Relaxed surfaces of Hf3CBi (Cmcm)

Miller indices refer to the conventional cell with roughly a = 3.5 Å, b = 12.1 Å, c = 8.9 Å. A slab's termination, or an adsorbate's site, needn't be the most stable one. Unless it was free, the lattice is the bulk crystal's, which may come from another functional.

A (010) slab (8 Bi, 8 C and 24 Hf atoms), relaxed in r2SCAN with the first 21 atoms held:
40
Lattice="7.0006 0 0 0 8.8434 0 0 0 27.1552" pbc="T T F"
Bi 1.745 2.211 6.301
Bi 5.255 2.211 6.301
Bi 0 6.633 6.337
Hf 1.755 4.876 7.976
Hf 5.245 4.876 7.976
Hf 1.755 8.389 7.976
Hf 5.245 8.389 7.976
Hf 0 2.211 8.837
Hf 3.5 2.211 8.838
C 0 0.022 9.361
C 3.5 0.015 9.371
C 0 4.4 9.361
C 3.5 4.407 9.371
Hf 0 6.633 9.905
Hf 3.5 6.633 9.905
Hf 1.75 0.447 10.803
Hf 5.25 0.447 10.803
Hf 1.75 3.975 10.803
Hf 5.25 3.975 10.803
Bi 1.75 6.633 12.328
Bi 5.25 6.633 12.328
Bi 0 2.211 12.495
Bi 3.5 2.211 12.488
Hf 0 4.844 14.004
Hf 3.5 4.841 13.993
Hf 0 8.421 14.004
Hf 3.5 8.424 13.993
Hf 1.74 2.211 14.931
Hf 5.261 2.211 14.931
C 1.749 4.438 15.454
C 5.251 4.438 15.454
C 1.749 8.827 15.454
C 5.251 8.827 15.454
Hf 1.786 6.633 15.984
Hf 5.215 6.633 15.984
Hf 0 0.464 16.808
Hf 3.5 0.482 16.774
Hf 3.5 3.939 16.774
Hf 0 3.957 16.808
Bi 0 6.633 18.437

A (010) slab (8 Bi, 8 C and 24 Hf atoms), relaxed in r2SCAN with the first 21 atoms held:
40
Lattice="7.0006 0 0 0 8.8434 0 0 0 27.1552" pbc="T T F"
Bi 0 6.633 6.187
Hf 0 0.467 7.828
Hf 0 3.954 7.828
Hf 3.5 0.489 7.86
Hf 3.5 3.933 7.86
Hf 1.789 6.633 8.63
Hf 5.212 6.633 8.63
C 1.748 4.441 9.18
C 5.253 4.441 9.18
C 1.748 8.824 9.18
C 5.253 8.824 9.18
Hf 1.74 2.211 9.71
Hf 5.26 2.211 9.71
Hf 0 4.868 10.628
Hf 3.5 4.868 10.628
Hf 0 8.397 10.628
Hf 3.5 8.397 10.628
Bi 0 2.211 12.152
Bi 3.5 2.211 12.152
Bi 1.75 6.633 12.328
Bi 5.25 6.633 12.328
Hf 1.748 0.422 13.821
Hf 5.253 0.422 13.821
Hf 1.748 4 13.821
Hf 5.253 4 13.821
Hf 0 6.633 14.774
Hf 3.5 6.633 14.762
C 0 0.023 15.278
C 3.5 0.015 15.265
C 0 4.399 15.278
C 3.5 4.407 15.265
Hf 0 2.211 15.781
Hf 3.5 2.211 15.776
Hf 1.757 4.866 16.665
Hf 5.244 4.866 16.665
Hf 1.757 8.399 16.665
Hf 5.244 8.399 16.665
Bi 1.747 2.211 18.324
Bi 5.254 2.211 18.324
Bi 0 6.633 18.296

A (010) slab with H added as an adsorbate (8 Bi, 8 C, 1 H and 24 Hf atoms), relaxed in r2SCAN with the first 21 atoms held:
41
Lattice="7.0006 0 0 0 8.8434 0 0 0 27.1552" pbc="T T F"
Bi 1.745 2.211 6.301
Bi 5.255 2.211 6.301
Bi 0 6.633 6.337
Hf 1.755 4.876 7.976
Hf 5.245 4.876 7.976
Hf 1.755 8.389 7.976
Hf 5.245 8.389 7.976
Hf 0 2.211 8.837
Hf 3.5 2.211 8.838
C 0 0.022 9.361
C 3.5 0.015 9.371
C 0 4.4 9.361
C 3.5 4.407 9.371
Hf 0 6.633 9.905
Hf 3.5 6.633 9.905
Hf 1.75 0.447 10.803
Hf 5.25 0.447 10.803
Hf 1.75 3.975 10.803
Hf 5.25 3.975 10.803
Bi 1.75 6.633 12.328
Bi 5.25 6.633 12.328
Bi 0 2.21 12.506
Bi 3.5 2.221 12.506
Hf 0 4.864 14.048
Hf 3.5 4.872 14.05
Hf 3.5 8.421 13.997
Hf 0 8.386 14.056
Hf 1.736 2.208 14.948
Hf 5.265 2.208 14.948
C 1.741 4.437 15.493
C 5.26 4.437 15.493
C 1.756 8.826 15.477
C 5.245 8.826 15.477
Hf 1.825 6.634 16.073
Hf 5.176 6.634 16.073
Hf 0 0.472 16.841
Hf 3.5 0.5 16.793
Hf 3.5 3.876 16.801
Hf 0 3.954 16.844
H 3.501 7.307 17.188
Bi 0 6.633 18.497

A (010) slab with H added as an adsorbate (8 Bi, 8 C, 1 H and 24 Hf atoms), relaxed in r2SCAN with the first 21 atoms held:
41
Lattice="7.0006 0 0 0 8.8434 0 0 0 27.1552" pbc="T T F"
Bi 1.745 2.211 6.301
Bi 5.255 2.211 6.301
Bi 0 6.633 6.337
Hf 1.755 4.876 7.976
Hf 5.245 4.876 7.976
Hf 1.755 8.389 7.976
Hf 5.245 8.389 7.976
Hf 0 2.211 8.837
Hf 3.5 2.211 8.838
C 0 0.022 9.361
C 3.5 0.015 9.371
C 0 4.4 9.361
C 3.5 4.407 9.371
Hf 0 6.633 9.905
Hf 3.5 6.633 9.905
Hf 1.75 0.447 10.803
Hf 5.25 0.447 10.803
Hf 1.75 3.975 10.803
Hf 5.25 3.975 10.803
Bi 1.75 6.633 12.328
Bi 5.25 6.633 12.328
Bi 0 2.211 12.49
Bi 3.5 2.211 12.513
Hf 0 4.855 14.033
Hf 0 8.41 14.033
Hf 3.5 4.858 14.056
Hf 3.5 8.407 14.056
Hf 1.717 2.211 14.923
Hf 5.284 2.211 14.923
C 1.769 4.433 15.495
C 5.231 4.433 15.495
C 1.769 8.832 15.495
C 5.231 8.832 15.495
Hf 1.733 6.633 16.029
Hf 5.268 6.633 16.029
Hf 0 0.479 16.825
Hf 0 3.943 16.825
Hf 3.5 0.648 16.852
Hf 3.5 3.774 16.852
H 3.5 2.211 18.153
Bi 0 6.633 18.499

A (010) slab with H added as an adsorbate (8 Bi, 8 C, 1 H and 24 Hf atoms), relaxed in r2SCAN with the first 21 atoms held:
41
Lattice="7.0006 0 0 0 8.8434 0 0 0 27.1552" pbc="T T F"
Bi 0 6.633 6.187
Hf 0 0.467 7.828
Hf 0 3.954 7.828
Hf 3.5 0.489 7.86
Hf 3.5 3.933 7.86
Hf 1.789 6.633 8.63
Hf 5.212 6.633 8.63
C 1.748 4.441 9.18
C 5.253 4.441 9.18
C 1.748 8.824 9.18
C 5.253 8.824 9.18
Hf 1.74 2.211 9.71
Hf 5.26 2.211 9.71
Hf 0 4.868 10.628
Hf 3.5 4.868 10.628
Hf 0 8.397 10.628
Hf 3.5 8.397 10.628
Bi 0 2.211 12.152
Bi 3.5 2.211 12.152
Bi 1.75 6.633 12.328
Bi 5.25 6.633 12.328
Hf 1.749 0.427 13.83
Hf 5.252 0.427 13.83
Hf 1.749 3.995 13.831
Hf 5.251 3.995 13.831
Hf 0 6.633 14.776
Hf 3.5 6.634 14.78
C 0 0.02 15.285
C 3.5 0.026 15.263
C 0 4.402 15.286
C 3.5 4.404 15.274
Hf 0 2.21 15.794
Hf 3.5 2.213 15.812
Hf 1.736 4.857 16.669
Hf 5.265 4.857 16.669
Hf 1.743 8.406 16.667
Hf 5.258 8.406 16.667
H 3.5 6.663 16.872
Bi 0 6.635 18.317
Bi 1.736 2.209 18.351
Bi 5.265 2.209 18.351
